Relaxed structures from a DFT study of the etch step *Ta + *OH + HF(g) → *Ta-F + H2O(g) (HF turning OH into H2O) on amorphous Ta2O5 with 4.7 OH per nm²

They can include metastable forms, forms that only their symmetry keeps from distorting, and reference structures, such as a clean host or a free molecule. Many lattices were held, and may come from another functional. Learned potentials proposed many of the starting structures, and made any amorphous part.

A slab (1 F, 13 H, 66 O and 24 Ta atoms), relaxed in r2SCAN+rVV10 with the first 49 atoms held:
104
Lattice="11.1278 0 0 -0.443 11.4116 0 0 0 27.5" pbc="T T F"
H 3.724 9.519 6
H 2.882 7.387 6.176
O 2.842 9.295 6.318
O 2.924 6.495 6.567
H 0.595 9.244 6.573
H 1.854 0.684 7.546
O 0.745 9.534 7.479
H 6.773 5.905 7.679
O 9.882 7.999 7.74
O 7.698 6.181 7.752
O 4.599 10.291 7.785
O 2.536 0.328 8.125
O 4.84 5.154 8.054
Ta 2.679 9.712 8.248
Ta 3.183 6.081 8.387
O 7.596 0.341 8.471
O 9.711 10.951 8.577
H 5.228 4.593 8.747
O 1.61 5.16 8.701
O 10.525 2.332 8.774
O 10.202 5.142 8.752
Ta 9.133 6.652 8.841
O 3.209 7.957 8.753
Ta 5.841 0.005 9.033
O 1.934 2.64 8.963
Ta 10.502 9.309 9.037
O 4.866 1.625 9.154
Ta 9.224 1.087 9.33
Ta 0.371 3.85 9.551
O 7.918 2.576 9.663
O 1.227 9.525 9.707
Ta 3.028 1.444 9.814
O 8.508 8.423 9.819
O 3.427 10.754 9.916
O -0.254 7.551 10.129
O 3.652 5.793 10.381
O 8.093 5.995 10.474
O 5.946 4.169 10.618
O 5.814 10.594 10.649
Ta 7.89 4.029 10.814
O 9.86 3.814 10.904
O 9.649 0.663 11.041
O 5.704 8.032 10.97
O 10.435 9.963 11.014
O 1.763 1.004 11.234
O 3.557 2.826 11.165
O 1.224 3.877 11.188
Ta 7.494 7.897 11.373
O 2.809 8.551 11.393
Ta 4.317 4.604 11.554
Ta 0.81 8.441 11.556
Ta 4.37 9.52 11.567
Ta -0.22 11.405 12.233
O 1.322 6.814 12.509
O 7.66 9.399 12.495
O 3.808 11.203 12.498
O -0.045 2.03 12.581
O 8.004 3.53 12.597
Ta 1.946 2.725 12.719
O 10.248 8.069 12.729
O 1.016 9.992 12.709
O 5.392 5.483 12.877
Ta 10.021 3.595 12.993
O 2.91 4.637 12.954
O 9.972 5.427 13.015
O 7.718 6.822 13.015
O 4.816 8.946 13.289
O 3.575 2.32 13.674
O 9.702 11.012 13.666
O 1.654 0.877 13.766
O 0.791 3.929 13.856
Ta 3.523 0.398 14.066
Ta 1.726 5.834 14.088
Ta 9.634 7.04 14.118
O 7.364 0.258 14.177
Ta 8.12 10.194 14.195
Ta 6.52 5.872 14.318
O 2.961 7.192 14.666
O 9.392 3.138 14.776
O 0.133 6.602 14.959
O 8.704 8.518 14.999
O 3.012 10.097 14.985
Ta 4.149 8.575 15.104
O 8.357 5.672 15.181
O 6.345 4.215 15.272
O 5.628 7.115 15.255
O 4.937 0.838 15.358
O 6.07 9.669 15.422
O 2.369 4.99 15.815
Ta 8.08 3.782 15.948
Ta 6.645 0.423 15.997
H 2.062 4.111 16.055
H 6.386 9.154 16.179
O 8.189 10.962 16.157
O 7.383 2.095 16.519
H 3.15 5.605 16.859
H 8.488 10.424 16.897
O 4.192 8.607 17.032
H 4.055 7.719 17.434
O 8.704 4.335 17.64
F 3.692 6.04 17.578
O 5.709 11.07 17.664
H 5.177 10.266 17.794
H 8.507 3.975 18.508

A slab (1 F, 13 H, 66 O and 24 Ta atoms), relaxed in r2SCAN+rVV10 with the first 49 atoms held:
104
Lattice="11.1278 0 0 -0.443 11.4116 0 0 0 27.5" pbc="T T F"
H 3.724 9.519 6
H 2.882 7.387 6.176
O 2.842 9.295 6.318
O 2.924 6.495 6.567
H 0.595 9.244 6.573
H 1.854 0.684 7.546
O 0.745 9.534 7.479
H 6.773 5.905 7.679
O 9.882 7.999 7.74
O 7.698 6.181 7.752
O 4.599 10.291 7.785
O 2.536 0.328 8.125
O 4.84 5.154 8.054
Ta 2.679 9.712 8.248
Ta 3.183 6.081 8.387
O 7.596 0.341 8.471
O 9.711 10.951 8.577
H 5.228 4.593 8.747
O 1.61 5.16 8.701
O 10.525 2.332 8.774
O 10.202 5.142 8.752
Ta 9.133 6.652 8.841
O 3.209 7.957 8.753
Ta 5.841 0.005 9.033
O 1.934 2.64 8.963
Ta 10.502 9.309 9.037
O 4.866 1.625 9.154
Ta 9.224 1.087 9.33
Ta 0.371 3.85 9.551
O 7.918 2.576 9.663
O 1.227 9.525 9.707
Ta 3.028 1.444 9.814
O 8.508 8.423 9.819
O 3.427 10.754 9.916
O -0.254 7.551 10.129
O 3.652 5.793 10.381
O 8.093 5.995 10.474
O 5.946 4.169 10.618
O 5.814 10.594 10.649
Ta 7.89 4.029 10.814
O 9.86 3.814 10.904
O 9.649 0.663 11.041
O 5.704 8.032 10.97
O 10.435 9.963 11.014
O 1.763 1.004 11.234
O 3.557 2.826 11.165
O 1.224 3.877 11.188
Ta 7.494 7.897 11.373
O 2.809 8.551 11.393
Ta 4.332 4.604 11.545
Ta 0.818 8.487 11.512
Ta 4.384 9.496 11.629
Ta 0.216 0.002 12.243
O 1.235 6.728 12.289
O 7.646 9.41 12.477
O 3.804 11.189 12.524
O -0.044 2.029 12.586
O 8.017 3.536 12.597
Ta 1.956 2.7 12.724
O 10.251 8.091 12.707
O 1.021 9.998 12.711
O 5.4 5.505 12.869
Ta 10.044 3.614 12.983
O 2.944 4.591 12.966
O 9.968 5.445 13.03
O 7.721 6.846 13.025
O 4.741 8.909 13.353
O 3.572 2.279 13.68
O 9.703 11.007 13.658
O 1.639 0.865 13.774
O 0.813 3.942 13.843
Ta 1.736 5.906 13.857
O 7.395 0.314 14.124
Ta 3.507 0.359 14.091
Ta 9.663 7.081 14.111
O 3.065 7.13 14.249
Ta 8.096 10.211 14.175
Ta 6.508 5.918 14.319
O 9.422 3.175 14.777
O 0.203 6.676 14.887
O 8.717 8.543 14.992
O 2.991 10.05 15.025
O 6.352 4.247 15.229
O 8.355 5.721 15.194
Ta 4.093 8.518 15.245
O 5.578 7.093 15.328
O 6.111 9.697 15.335
O 4.924 0.807 15.365
Ta 8.097 3.833 15.917
O 2.296 5.212 15.913
Ta 6.676 0.474 15.954
H 6.42 9.19 16.102
O 8.216 11.018 16.112
H 1.585 4.776 16.396
H 2.491 6.083 16.36
O 7.381 2.158 16.476
F 2.823 7.618 16.558
H 8.466 10.479 16.87
O 4.662 8.97 17.13
O 8.693 4.354 17.643
H 4.053 8.533 17.735
H 5.379 10.293 17.679
O 5.881 11.158 17.654
H 8.538 3.836 18.439

A slab (1 F, 13 H, 66 O and 24 Ta atoms), relaxed in r2SCAN+rVV10 with the first 49 atoms held:
104
Lattice="11.1278 0 0 -0.443 11.4116 0 0 0 27.5" pbc="T T F"
H 3.724 9.519 6
H 2.882 7.387 6.176
O 2.842 9.295 6.318
O 2.924 6.495 6.567
H 0.595 9.244 6.573
H 1.854 0.684 7.546
O 0.745 9.534 7.479
H 6.773 5.905 7.679
O 9.882 7.999 7.74
O 7.698 6.181 7.752
O 4.599 10.291 7.785
O 2.536 0.328 8.125
O 4.84 5.154 8.054
Ta 2.679 9.712 8.248
Ta 3.183 6.081 8.387
O 7.596 0.341 8.471
O 9.711 10.951 8.577
H 5.228 4.593 8.747
O 1.61 5.16 8.701
O 10.525 2.332 8.774
O 10.202 5.142 8.752
Ta 9.133 6.652 8.841
O 3.209 7.957 8.753
Ta 5.841 0.005 9.033
O 1.934 2.64 8.963
Ta 10.502 9.309 9.037
O 4.866 1.625 9.154
Ta 9.224 1.087 9.33
Ta 0.371 3.85 9.551
O 7.918 2.576 9.663
O 1.227 9.525 9.707
Ta 3.028 1.444 9.814
O 8.508 8.423 9.819
O 3.427 10.754 9.916
O -0.254 7.551 10.129
O 3.652 5.793 10.381
O 8.093 5.995 10.474
O 5.946 4.169 10.618
O 5.814 10.594 10.649
Ta 7.89 4.029 10.814
O 9.86 3.814 10.904
O 9.649 0.663 11.041
O 5.704 8.032 10.97
O 10.435 9.963 11.014
O 1.763 1.004 11.234
O 3.557 2.826 11.165
O 1.224 3.877 11.188
Ta 7.494 7.897 11.373
O 2.809 8.551 11.393
Ta 4.322 4.61 11.556
Ta 0.8 8.418 11.559
Ta 4.369 9.527 11.579
Ta -0.212 11.401 12.226
O 1.248 6.77 12.441
O 7.699 9.398 12.483
O 3.787 11.188 12.518
O -0.039 2.027 12.561
O 8.006 3.506 12.589
Ta 1.954 2.717 12.713
O 10.211 8.084 12.722
O 0.993 9.981 12.724
O 5.376 5.51 12.878
Ta 10.03 3.581 12.982
O 2.91 4.606 12.951
O 9.97 5.421 12.997
O 7.704 6.813 12.999
O 4.859 8.994 13.333
O 3.584 2.291 13.664
O 9.687 11.107 13.692
O 1.638 0.877 13.773
O 0.79 3.909 13.856
Ta 3.492 0.386 14.091
Ta 1.713 5.808 14.062
Ta 9.632 7.009 14.094
Ta 8.181 10.158 14.19
Ta 6.499 5.918 14.324
O 6.682 11.299 14.268
O 2.99 7.185 14.357
O 9.388 3.145 14.751
O 0.125 6.625 14.946
O 8.662 8.483 14.978
O 2.899 10.054 14.969
Ta 4.057 8.558 15.056
O 8.336 5.668 15.166
O 5.637 7.194 15.246
O 6.297 4.248 15.255
O 4.816 0.8 15.478
O 2.375 5.205 15.812
Ta 8.019 3.736 15.897
Ta 6.518 0.315 16.112
O 5.454 9.684 16.076
H 2.081 4.386 16.222
O 8.024 10.774 16.187
O 7.369 2.016 16.324
H 3.201 7.011 16.934
O 3.548 7.918 16.908
H 5.653 9.255 16.936
H 8.354 10.254 16.926
O 8.598 4.251 17.614
H 8.828 5.135 17.913
H 4.388 8.288 17.913
O 6.291 0.028 17.971
F 5.154 8.696 18.482
H 5.547 10.666 18.468

A slab (1 F, 13 H, 66 O and 24 Ta atoms), relaxed in r2SCAN+rVV10 with the first 49 atoms held:
104
Lattice="11.1278 0 0 -0.443 11.4116 0 0 0 27.5" pbc="T T F"
H 3.724 9.519 6
H 2.882 7.387 6.176
O 2.842 9.295 6.318
O 2.924 6.495 6.567
H 0.595 9.244 6.573
H 1.854 0.684 7.546
O 0.745 9.534 7.479
H 6.773 5.905 7.679
O 9.882 7.999 7.74
O 7.698 6.181 7.752
O 4.599 10.291 7.785
O 2.536 0.328 8.125
O 4.84 5.154 8.054
Ta 2.679 9.712 8.248
Ta 3.183 6.081 8.387
O 7.596 0.341 8.471
O 9.711 10.951 8.577
H 5.228 4.593 8.747
O 1.61 5.16 8.701
O 10.525 2.332 8.774
O 10.202 5.142 8.752
Ta 9.133 6.652 8.841
O 3.209 7.957 8.753
Ta 5.841 0.005 9.033
O 1.934 2.64 8.963
Ta 10.502 9.309 9.037
O 4.866 1.625 9.154
Ta 9.224 1.087 9.33
Ta 0.371 3.85 9.551
O 7.918 2.576 9.663
O 1.227 9.525 9.707
Ta 3.028 1.444 9.814
O 8.508 8.423 9.819
O 3.427 10.754 9.916
O -0.254 7.551 10.129
O 3.652 5.793 10.381
O 8.093 5.995 10.474
O 5.946 4.169 10.618
O 5.814 10.594 10.649
Ta 7.89 4.029 10.814
O 9.86 3.814 10.904
O 9.649 0.663 11.041
O 5.704 8.032 10.97
O 10.435 9.963 11.014
O 1.763 1.004 11.234
O 3.557 2.826 11.165
O 1.224 3.877 11.188
Ta 7.494 7.897 11.373
O 2.809 8.551 11.393
Ta 4.322 4.61 11.557
Ta 0.8 8.418 11.559
Ta 4.369 9.527 11.579
Ta -0.213 11.403 12.224
O 1.25 6.771 12.44
O 7.701 9.4 12.478
O 3.782 11.188 12.514
O -0.039 2.029 12.558
O 8.006 3.506 12.591
Ta 1.953 2.719 12.712
O 10.212 8.084 12.723
O 0.994 9.983 12.723
O 5.373 5.514 12.879
Ta 10.03 3.581 12.984
O 2.91 4.605 12.951
O 9.969 5.422 12.999
O 7.702 6.815 13.001
O 4.859 8.999 13.335
O 3.581 2.288 13.662
O 9.687 11.108 13.691
O 1.631 0.877 13.773
O 0.79 3.911 13.855
Ta 3.482 0.381 14.085
Ta 1.714 5.809 14.061
Ta 9.634 7.01 14.096
Ta 8.181 10.158 14.185
Ta 6.493 5.923 14.327
O 6.675 11.293 14.256
O 2.998 7.181 14.355
O 9.399 3.14 14.755
O 0.13 6.631 14.941
O 8.657 8.484 14.974
O 2.895 10.053 14.967
Ta 4.056 8.558 15.057
O 8.336 5.66 15.159
O 5.639 7.206 15.249
O 6.284 4.262 15.269
O 4.807 0.799 15.473
O 2.37 5.208 15.814
Ta 8.02 3.75 15.885
Ta 6.512 0.319 16.093
O 5.443 9.695 16.088
H 2.038 4.412 16.24
O 8.02 10.775 16.181
O 7.36 2.024 16.281
H 3.186 7.024 16.942
O 3.538 7.929 16.908
H 8.333 10.232 16.912
H 5.633 9.274 16.953
O 8.56 4.235 17.625
H 4.348 8.332 17.932
O 6.306 0.065 17.966
H 8.48 3.712 18.428
F 5.092 8.762 18.51
H 5.542 10.707 18.459

A slab (1 F, 13 H, 66 O and 24 Ta atoms), relaxed in r2SCAN+rVV10 with the first 49 atoms held:
104
Lattice="11.1278 0 0 -0.443 11.4116 0 0 0 27.5" pbc="T T F"
H 3.724 9.519 6
H 2.882 7.387 6.176
O 2.842 9.295 6.318
O 2.924 6.495 6.567
H 0.595 9.244 6.573
H 1.854 0.684 7.546
O 0.745 9.534 7.479
H 6.773 5.905 7.679
O 9.882 7.999 7.74
O 7.698 6.181 7.752
O 4.599 10.291 7.785
O 2.536 0.328 8.125
O 4.84 5.154 8.054
Ta 2.679 9.712 8.248
Ta 3.183 6.081 8.387
O 7.596 0.341 8.471
O 9.711 10.951 8.577
H 5.228 4.593 8.747
O 1.61 5.16 8.701
O 10.525 2.332 8.774
O 10.202 5.142 8.752
Ta 9.133 6.652 8.841
O 3.209 7.957 8.753
Ta 5.841 0.005 9.033
O 1.934 2.64 8.963
Ta 10.502 9.309 9.037
O 4.866 1.625 9.154
Ta 9.224 1.087 9.33
Ta 0.371 3.85 9.551
O 7.918 2.576 9.663
O 1.227 9.525 9.707
Ta 3.028 1.444 9.814
O 8.508 8.423 9.819
O 3.427 10.754 9.916
O -0.254 7.551 10.129
O 3.652 5.793 10.381
O 8.093 5.995 10.474
O 5.946 4.169 10.618
O 5.814 10.594 10.649
Ta 7.89 4.029 10.814
O 9.86 3.814 10.904
O 9.649 0.663 11.041
O 5.704 8.032 10.97
O 10.435 9.963 11.014
O 1.763 1.004 11.234
O 3.557 2.826 11.165
O 1.224 3.877 11.188
Ta 7.494 7.897 11.373
O 2.809 8.551 11.393
Ta 4.326 4.612 11.556
Ta 0.802 8.425 11.554
Ta 4.372 9.525 11.592
Ta -0.218 11.407 12.225
O 1.24 6.761 12.42
O 7.698 9.397 12.484
O 3.764 11.187 12.512
O -0.044 2.031 12.551
O 8.005 3.51 12.591
Ta 1.953 2.713 12.711
O 10.221 8.091 12.726
O 0.997 9.99 12.718
O 5.375 5.53 12.872
Ta 10.033 3.584 12.984
O 2.921 4.591 12.956
O 9.976 5.425 12.983
O 7.715 6.812 12.99
O 4.857 9.017 13.349
O 3.566 2.263 13.666
O 9.689 11.108 13.701
O 1.603 0.873 13.774
O 0.794 3.913 13.855
Ta 1.723 5.815 14.032
Ta 3.447 0.352 14.084
Ta 9.644 7.002 14.089
Ta 8.189 10.147 14.188
Ta 6.502 5.945 14.317
O 3.023 7.177 14.273
O 6.683 11.29 14.262
O 9.394 3.15 14.749
O 0.138 6.623 14.936
O 8.67 8.471 14.973
O 2.862 10.025 14.968
Ta 4.037 8.538 15.08
O 6.265 4.274 15.244
O 8.331 5.658 15.153
O 5.685 7.265 15.222
O 4.769 0.767 15.476
O 2.387 5.275 15.816
Ta 7.978 3.715 15.86
Ta 6.468 0.268 16.086
O 7.341 1.982 16.219
O 5.31 9.719 16.234
O 7.964 10.689 16.196
H 2.003 4.538 16.301
H 3.119 6.84 16.74
O 3.508 7.736 16.825
H 8.224 10.084 16.898
H 5.55 9.261 17.08
O 8.503 4.187 17.61
H 4.558 7.865 17.816
H 8.651 5.081 17.932
O 6.389 0.159 17.997
F 5.387 8.139 18.304
H 6.937 0.6 18.649

A slab (1 F, 11 H, 65 O and 24 Ta atoms), relaxed in r2SCAN+rVV10 with the first 49 atoms held:
101
Lattice="11.1278 0 0 -0.443 11.4116 0 0 0 27.5" pbc="T T F"
H 3.724 9.519 6
H 2.882 7.387 6.176
O 2.842 9.295 6.318
O 2.924 6.495 6.567
H 0.595 9.244 6.573
H 1.854 0.684 7.546
O 0.745 9.534 7.479
H 6.773 5.905 7.679
O 9.882 7.999 7.74
O 7.698 6.181 7.752
O 4.599 10.291 7.785
O 2.536 0.328 8.125
O 4.84 5.154 8.054
Ta 2.679 9.712 8.248
Ta 3.183 6.081 8.387
O 7.596 0.341 8.471
O 9.711 10.951 8.577
H 5.228 4.593 8.747
O 1.61 5.16 8.701
O 10.525 2.332 8.774
O 10.202 5.142 8.752
Ta 9.133 6.652 8.841
O 3.209 7.957 8.753
Ta 5.841 0.005 9.033
O 1.934 2.64 8.963
Ta 10.502 9.309 9.037
O 4.866 1.625 9.154
Ta 9.224 1.087 9.33
Ta 0.371 3.85 9.551
O 7.918 2.576 9.663
O 1.227 9.525 9.707
Ta 3.028 1.444 9.814
O 8.508 8.423 9.819
O 3.427 10.754 9.916
O -0.254 7.551 10.129
O 3.652 5.793 10.381
O 8.093 5.995 10.474
O 5.946 4.169 10.618
O 5.814 10.594 10.649
Ta 7.89 4.029 10.814
O 9.86 3.814 10.904
O 9.649 0.663 11.041
O 5.704 8.032 10.97
O 10.435 9.963 11.014
O 1.763 1.004 11.234
O 3.557 2.826 11.165
O 1.224 3.877 11.188
Ta 7.494 7.897 11.373
O 2.809 8.551 11.393
Ta 0.81 8.427 11.547
Ta 4.326 4.611 11.555
Ta 4.378 9.515 11.613
Ta -0.206 11.404 12.219
O 1.215 6.757 12.402
O 7.701 9.412 12.467
O 3.768 11.206 12.512
O -0.04 2.029 12.561
O 8.014 3.504 12.587
Ta 1.956 2.714 12.718
O 10.202 8.105 12.718
O 0.996 9.985 12.727
O 5.375 5.517 12.89
Ta 10.047 3.599 12.965
O 2.921 4.592 12.953
O 9.949 5.438 13
O 7.696 6.828 13.007
O 4.83 8.997 13.343
O 3.575 2.283 13.684
O 9.701 11.115 13.698
O 1.628 0.874 13.769
O 0.788 3.926 13.839
Ta 1.751 5.842 14.019
Ta 3.477 0.371 14.086
Ta 9.652 7.029 14.094
O 3.08 7.152 14.205
Ta 8.191 10.164 14.163
Ta 6.491 5.958 14.328
O 6.703 11.318 14.255
O 9.389 3.172 14.75
O 0.155 6.668 14.917
O 8.649 8.494 14.976
O 2.898 10.064 15.011
Ta 4.002 8.529 15.147
O 6.304 4.271 15.249
O 8.333 5.688 15.172
O 5.666 7.247 15.281
O 4.826 0.787 15.472
O 2.338 5.28 15.82
Ta 8.03 3.778 15.874
Ta 6.53 0.349 16.086
O 5.426 9.691 16.127
O 7.997 10.758 16.181
O 7.373 2.046 16.278
H 1.853 4.628 16.334
H 6.093 9.094 16.492
H 2.984 6.874 16.766
O 3.338 7.786 16.761
H 8.4 10.31 16.93
F 8.583 4.252 17.587
O 6.336 0.141 17.978
H 5.454 10.839 18.447

A slab (1 F, 11 H, 65 O and 24 Ta atoms), relaxed in r2SCAN+rVV10 with the first 49 atoms held:
101
Lattice="11.1278 0 0 -0.443 11.4116 0 0 0 27.5" pbc="T T F"
H 3.724 9.519 6
H 2.882 7.387 6.176
O 2.842 9.295 6.318
O 2.924 6.495 6.567
H 0.595 9.244 6.573
H 1.854 0.684 7.546
O 0.745 9.534 7.479
H 6.773 5.905 7.679
O 9.882 7.999 7.74
O 7.698 6.181 7.752
O 4.599 10.291 7.785
O 2.536 0.328 8.125
O 4.84 5.154 8.054
Ta 2.679 9.712 8.248
Ta 3.183 6.081 8.387
O 7.596 0.341 8.471
O 9.711 10.951 8.577
H 5.228 4.593 8.747
O 1.61 5.16 8.701
O 10.525 2.332 8.774
O 10.202 5.142 8.752
Ta 9.133 6.652 8.841
O 3.209 7.957 8.753
Ta 5.841 0.005 9.033
O 1.934 2.64 8.963
Ta 10.502 9.309 9.037
O 4.866 1.625 9.154
Ta 9.224 1.087 9.33
Ta 0.371 3.85 9.551
O 7.918 2.576 9.663
O 1.227 9.525 9.707
Ta 3.028 1.444 9.814
O 8.508 8.423 9.819
O 3.427 10.754 9.916
O -0.254 7.551 10.129
O 3.652 5.793 10.381
O 8.093 5.995 10.474
O 5.946 4.169 10.618
O 5.814 10.594 10.649
Ta 7.89 4.029 10.814
O 9.86 3.814 10.904
O 9.649 0.663 11.041
O 5.704 8.032 10.97
O 10.435 9.963 11.014
O 1.763 1.004 11.234
O 3.557 2.826 11.165
O 1.224 3.877 11.188
Ta 7.494 7.897 11.373
O 2.809 8.551 11.393
Ta 0.812 8.427 11.545
Ta 4.325 4.611 11.555
Ta 4.377 9.521 11.609
Ta -0.208 11.405 12.222
O 1.225 6.754 12.401
O 7.699 9.408 12.473
O 3.768 11.211 12.507
O -0.045 2.03 12.562
O 8.008 3.503 12.589
Ta 1.952 2.716 12.714
O 10.211 8.097 12.715
O 0.995 9.984 12.725
O 2.916 4.603 12.946
O 5.372 5.521 12.89
Ta 10.034 3.59 12.978
O 9.953 5.43 12.999
O 7.701 6.825 13.007
O 4.84 9.012 13.342
O 3.561 2.291 13.681
O 9.696 11.11 13.7
O 1.621 0.874 13.767
O 0.789 3.926 13.846
Ta 1.731 5.831 14.023
Ta 3.471 0.369 14.084
Ta 9.651 7.025 14.087
O 3.021 7.206 14.237
Ta 8.189 10.158 14.169
O 6.7 11.328 14.238
Ta 6.482 5.966 14.331
O 9.393 3.165 14.759
O 0.149 6.648 14.924
O 8.667 8.491 14.971
O 2.896 10.071 15.004
Ta 4.006 8.525 15.132
O 8.334 5.688 15.169
O 5.657 7.278 15.25
O 6.28 4.307 15.285
O 4.821 0.82 15.45
O 2.401 5.268 15.79
Ta 8.027 3.803 15.879
F 5.395 9.759 16.029
Ta 6.532 0.374 16.051
H 2.069 4.482 16.233
O 7.962 10.726 16.18
O 7.353 2.057 16.273
O 3.414 7.859 16.811
H 3.082 6.946 16.874
H 8.207 10.13 16.894
O 8.566 4.247 17.632
O 6.29 0.057 17.922
H 5.522 10.66 18.325
H 8.51 3.691 18.414

A slab (1 F, 11 H, 65 O and 24 Ta atoms), relaxed in r2SCAN+rVV10 with the first 49 atoms held:
101
Lattice="11.1278 0 0 -0.443 11.4116 0 0 0 27.5" pbc="T T F"
H 3.724 9.519 6
H 2.882 7.387 6.176
O 2.842 9.295 6.318
O 2.924 6.495 6.567
H 0.595 9.244 6.573
H 1.854 0.684 7.546
O 0.745 9.534 7.479
H 6.773 5.905 7.679
O 9.882 7.999 7.74
O 7.698 6.181 7.752
O 4.599 10.291 7.785
O 2.536 0.328 8.125
O 4.84 5.154 8.054
Ta 2.679 9.712 8.248
Ta 3.183 6.081 8.387
O 7.596 0.341 8.471
O 9.711 10.951 8.577
H 5.228 4.593 8.747
O 1.61 5.16 8.701
O 10.525 2.332 8.774
O 10.202 5.142 8.752
Ta 9.133 6.652 8.841
O 3.209 7.957 8.753
Ta 5.841 0.005 9.033
O 1.934 2.64 8.963
Ta 10.502 9.309 9.037
O 4.866 1.625 9.154
Ta 9.224 1.087 9.33
Ta 0.371 3.85 9.551
O 7.918 2.576 9.663
O 1.227 9.525 9.707
Ta 3.028 1.444 9.814
O 8.508 8.423 9.819
O 3.427 10.754 9.916
O -0.254 7.551 10.129
O 3.652 5.793 10.381
O 8.093 5.995 10.474
O 5.946 4.169 10.618
O 5.814 10.594 10.649
Ta 7.89 4.029 10.814
O 9.86 3.814 10.904
O 9.649 0.663 11.041
O 5.704 8.032 10.97
O 10.435 9.963 11.014
O 1.763 1.004 11.234
O 3.557 2.826 11.165
O 1.224 3.877 11.188
Ta 7.494 7.897 11.373
O 2.809 8.551 11.393
Ta 0.813 8.438 11.543
Ta 4.328 4.613 11.556
Ta 4.379 9.516 11.613
Ta 0.233 0 12.217
O 1.228 6.753 12.402
O 7.711 9.413 12.463
O 3.765 11.204 12.509
O -0.046 2.03 12.556
O 8.006 3.508 12.588
Ta 1.953 2.714 12.716
O 10.225 8.102 12.731
O 1.002 9.992 12.718
O 5.375 5.531 12.883
Ta 10.037 3.593 12.979
O 2.926 4.593 12.964
O 9.951 5.437 13
O 7.701 6.834 13.008
O 4.829 9 13.345
O 3.572 2.278 13.676
O 9.706 11.113 13.699
O 1.617 0.876 13.765
O 0.785 3.929 13.823
Ta 1.722 5.833 14.002
Ta 3.464 0.368 14.081
Ta 9.653 7.022 14.095
O 3.048 7.166 14.225
Ta 8.196 10.162 14.161
O 6.702 11.311 14.24
Ta 6.483 5.965 14.332
O 9.4 3.169 14.753
O 0.158 6.653 14.928
O 8.651 8.49 14.972
O 2.885 10.063 15.004
Ta 3.988 8.528 15.139
O 8.329 5.689 15.165
O 6.277 4.3 15.264
O 5.653 7.257 15.281
O 4.813 0.782 15.466
F 2.298 5.24 15.749
Ta 8.018 3.785 15.871
Ta 6.52 0.346 16.064
O 5.415 9.703 16.127
O 7.358 2.045 16.238
O 7.996 10.76 16.172
H 6.073 9.104 16.502
O 3.354 7.839 16.801
H 2.996 6.945 16.893
H 8.39 10.308 16.924
O 8.526 4.246 17.627
O 6.364 0.162 17.972
H 8.476 3.69 18.41
H 5.454 10.864 18.42

A slab (1 F, 11 H, 65 O and 24 Ta atoms), relaxed in r2SCAN+rVV10 with the first 49 atoms held:
101
Lattice="11.1278 0 0 -0.443 11.4116 0 0 0 27.5" pbc="T T F"
H 3.724 9.519 6
H 2.882 7.387 6.176
O 2.842 9.295 6.318
O 2.924 6.495 6.567
H 0.595 9.244 6.573
H 1.854 0.684 7.546
O 0.745 9.534 7.479
H 6.773 5.905 7.679
O 9.882 7.999 7.74
O 7.698 6.181 7.752
O 4.599 10.291 7.785
O 2.536 0.328 8.125
O 4.84 5.154 8.054
Ta 2.679 9.712 8.248
Ta 3.183 6.081 8.387
O 7.596 0.341 8.471
O 9.711 10.951 8.577
H 5.228 4.593 8.747
O 1.61 5.16 8.701
O 10.525 2.332 8.774
O 10.202 5.142 8.752
Ta 9.133 6.652 8.841
O 3.209 7.957 8.753
Ta 5.841 0.005 9.033
O 1.934 2.64 8.963
Ta 10.502 9.309 9.037
O 4.866 1.625 9.154
Ta 9.224 1.087 9.33
Ta 0.371 3.85 9.551
O 7.918 2.576 9.663
O 1.227 9.525 9.707
Ta 3.028 1.444 9.814
O 8.508 8.423 9.819
O 3.427 10.754 9.916
O -0.254 7.551 10.129
O 3.652 5.793 10.381
O 8.093 5.995 10.474
O 5.946 4.169 10.618
O 5.814 10.594 10.649
Ta 7.89 4.029 10.814
O 9.86 3.814 10.904
O 9.649 0.663 11.041
O 5.704 8.032 10.97
O 10.435 9.963 11.014
O 1.763 1.004 11.234
O 3.557 2.826 11.165
O 1.224 3.877 11.188
Ta 7.494 7.897 11.373
O 2.809 8.551 11.393
Ta 0.809 8.426 11.548
Ta 4.328 4.613 11.555
Ta 4.376 9.521 11.61
Ta -0.211 11.407 12.216
O 1.225 6.759 12.41
O 7.699 9.409 12.475
O 3.755 11.206 12.506
O -0.046 2.03 12.554
O 8.007 3.505 12.589
Ta 1.951 2.716 12.714
O 10.21 8.101 12.72
O 0.997 9.989 12.721
O 5.373 5.53 12.882
Ta 10.038 3.589 12.98
O 2.922 4.591 12.954
O 9.959 5.431 12.986
O 7.704 6.827 13.001
O 4.841 9.025 13.352
O 3.56 2.273 13.678
O 9.694 11.104 13.696
O 1.603 0.872 13.769
O 0.79 3.923 13.842
Ta 1.747 5.83 14.024
Ta 3.443 0.356 14.079
Ta 9.656 7.009 14.085
O 3.067 7.16 14.224
Ta 8.201 10.141 14.174
O 6.669 11.286 14.242
Ta 6.485 5.967 14.328
O 9.399 3.16 14.753
O 0.153 6.645 14.921
O 8.674 8.485 14.975
O 2.875 10.05 14.982
Ta 4.01 8.526 15.135
O 8.333 5.674 15.153
O 6.263 4.312 15.276
O 5.675 7.281 15.256
O 4.784 0.794 15.475
O 2.358 5.273 15.817
Ta 8.003 3.771 15.861
Ta 6.498 0.323 16.02
O 7.32 2.037 16.197
O 5.337 9.749 16.216
O 7.993 10.757 16.162
H 1.892 4.6 16.322
H 3.041 6.891 16.798
O 3.394 7.801 16.784
H 8.32 10.243 16.907
H 5.591 9.338 17.051
O 8.534 4.208 17.618
F 6.506 0.12 17.918
H 8.448 3.663 18.404
